Relaxed structures: Fm-3m LiF(100) on Fm-3m RbCl(100)

5 cells of LiF(100) on 2 of RbCl(100), with [031] along [001]; the film is strained by +4.5% and +4.5% in the plane and −2.5% along its normal. The learned potential PET-MAD placed the film on the substrate, for up to three pairs of terminations. DFT then relaxed up to 6 Å on each side of the interface, with the rest of the substrate held and the rest of the film rigid, and the same atoms of each slab alone.

The interface (12 Cl, 45 F, 45 Li and 12 Rb atoms), relaxed in r2SCAN+rVV10:
114
Lattice="4.634 4.634 0 -4.634 4.634 0 0 0 48" pbc="T T F"
Cl -0.005 0.005 6.603
Rb -2.32 2.321 6.606
Rb 2.314 2.321 6.606
Cl -0.005 4.639 6.603
Rb 0.008 0.008 9.863
Cl -2.314 2.324 9.853
Cl 2.32 2.324 9.853
Rb 0.008 4.642 9.863
Cl 0 0 13.148
Rb -2.317 2.317 13.148
Rb 2.317 2.317 13.148
Cl 0 4.634 13.148
Rb 0 0 16.425
Cl -2.317 2.317 16.425
Cl 2.317 2.317 16.425
Rb 0 4.634 16.425
Cl -0.004 0.012 19.704
Rb -2.319 2.331 19.734
Rb 2.316 2.326 19.676
Cl 0.001 4.645 19.703
Cl 2.314 2.33 22.866
Rb -0.008 0.025 22.99
Cl -2.321 2.351 23.03
Rb 0.002 4.656 22.988
Li -2.326 2.402 25.642
F -0.405 3.358 25.787
F -3.27 4.323 25.787
F 3.258 5.125 25.796
F 0.398 6.097 25.796
Li 0.513 1.544 25.942
Li -1.456 5.248 25.943
F 2.312 2.416 25.991
Li 1.441 4.22 25.955
Li -0.524 7.913 25.956
F -2.321 2.411 27.732
F 0.436 1.49 27.817
Li -0.502 3.341 27.774
Li -3.252 4.234 27.774
F 1.389 4.288 27.822
F -1.402 5.168 27.817
Li 3.243 5.224 27.778
Li 0.487 6.114 27.779
F -0.445 7.966 27.822
Li 2.308 2.411 27.868
Li 0.443 1.483 29.749
Li -2.323 2.412 29.731
F -0.477 3.336 29.733
F -3.246 4.257 29.733
Li -1.395 5.178 29.749
F 3.237 5.2 29.734
F 0.465 6.12 29.734
F 2.311 2.411 29.752
Li 1.381 4.279 29.75
Li -0.456 7.975 29.75
F 0.458 1.484 31.679
F -2.322 2.411 31.679
Li 2.311 2.411 31.679
Li -0.469 3.338 31.679
Li -3.249 4.265 31.679
F 1.385 4.265 31.679
F -1.396 5.192 31.679
Li 3.238 5.192 31.679
Li 0.458 6.119 31.679
F -0.469 7.972 31.679
Li 0.458 1.484 33.613
Li -2.322 2.411 33.613
F 2.311 2.411 33.613
F -0.469 3.338 33.613
F -3.249 4.265 33.613
Li 1.385 4.265 33.613
Li -1.396 5.192 33.613
F 3.238 5.192 33.613
F 0.458 6.119 33.613
Li -0.469 7.972 33.613
F 0.458 1.484 35.547
F -2.322 2.411 35.547
Li 2.311 2.411 35.547
Li -0.469 3.338 35.547
Li -3.249 4.265 35.547
F 1.385 4.265 35.547
F -1.396 5.192 35.547
Li 3.238 5.192 35.547
Li 0.458 6.119 35.547
F -0.469 7.972 35.547
Li 0.458 1.484 37.481
Li -2.322 2.411 37.481
F 2.311 2.411 37.481
F -0.469 3.338 37.481
F -3.249 4.265 37.481
Li 1.385 4.265 37.481
Li -1.396 5.192 37.481
F 3.238 5.192 37.481
F 0.458 6.119 37.481
Li -0.469 7.972 37.481
F 0.457 1.482 39.418
F -2.323 2.409 39.418
Li 2.323 2.418 39.43
Li -0.457 3.345 39.43
Li -3.238 4.272 39.43
F 1.384 4.263 39.418
F -1.397 5.189 39.418
Li 3.25 5.199 39.43
Li 0.47 6.125 39.43
F -0.47 7.97 39.418
Li 0.46 1.486 41.321
Li -2.321 2.413 41.321
Li 1.387 4.266 41.321
Li -1.394 5.193 41.321
Li -0.467 7.973 41.321
F 2.314 2.411 41.397
F -0.466 3.337 41.397
F -3.246 4.264 41.397
F 3.241 5.191 41.397
F 0.461 6.118 41.397

The strained slab of Fm-3m LiF(100) alone (45 F and 45 Li atoms), relaxed in r2SCAN+rVV10:
90
Lattice="4.634 4.634 0 -4.634 4.634 0 0 0 28.8" pbc="T T F"
F 2.315 2.412 6.63
F -0.466 3.339 6.63
F -3.245 4.266 6.63
F 3.241 5.192 6.63
F 0.461 6.12 6.63
Li 0.457 1.486 6.689
Li -2.324 2.413 6.69
Li 1.385 4.268 6.689
Li -1.399 5.191 6.689
Li -0.472 7.97 6.689
F 0.462 1.485 8.595
F -2.319 2.413 8.595
Li 2.31 2.412 8.584
Li -0.469 3.339 8.582
Li -3.252 4.266 8.581
F 1.387 4.266 8.595
F -1.392 5.194 8.595
Li 3.238 5.191 8.581
Li 0.455 6.118 8.582
F -0.467 7.974 8.595
Li 0.455 1.485 10.532
Li -2.325 2.412 10.531
F 2.314 2.413 10.531
F -0.466 3.34 10.531
F -3.247 4.267 10.531
Li 1.382 4.266 10.532
Li -1.398 5.192 10.532
F 3.24 5.194 10.531
F 0.46 6.12 10.531
Li -0.471 7.973 10.532
F 0.458 1.486 12.471
F -2.322 2.413 12.471
Li 2.312 2.413 12.471
Li -0.469 3.34 12.471
Li -3.249 4.267 12.471
F 1.385 4.267 12.471
F -1.395 5.194 12.471
Li 3.239 5.194 12.471
Li 0.458 6.12 12.471
F -0.469 7.974 12.471
Li 0.458 1.486 14.404
Li -2.322 2.413 14.404
F 2.312 2.413 14.404
F -0.469 3.34 14.404
F -3.249 4.267 14.404
Li 1.385 4.267 14.404
Li -1.395 5.194 14.404
F 3.239 5.194 14.404
F 0.458 6.12 14.404
Li -0.469 7.974 14.404
F 0.458 1.486 16.338
F -2.322 2.413 16.338
Li 2.312 2.413 16.338
Li -0.469 3.34 16.338
Li -3.249 4.267 16.338
F 1.385 4.267 16.338
F -1.395 5.194 16.338
Li 3.239 5.194 16.338
Li 0.458 6.12 16.338
F -0.469 7.974 16.338
Li 0.458 1.486 18.272
Li -2.322 2.413 18.272
F 2.312 2.413 18.272
F -0.469 3.34 18.272
F -3.249 4.267 18.272
Li 1.385 4.267 18.272
Li -1.395 5.194 18.272
F 3.239 5.194 18.272
F 0.458 6.12 18.272
Li -0.469 7.974 18.272
F 0.457 1.484 20.209
F -2.323 2.411 20.209
Li 2.324 2.42 20.221
Li -0.457 3.347 20.221
Li -3.237 4.274 20.221
F 1.384 4.264 20.209
F -1.396 5.191 20.209
Li 3.25 5.201 20.221
Li 0.47 6.128 20.221
F -0.469 7.972 20.209
Li 0.46 1.488 22.112
Li -2.32 2.414 22.112
Li 1.387 4.268 22.112
Li -1.393 5.195 22.112
Li -0.466 7.975 22.112
F 2.315 2.413 22.189
F -0.466 3.339 22.189
F -3.246 4.266 22.189
F 3.242 5.193 22.189
F 0.461 6.12 22.189
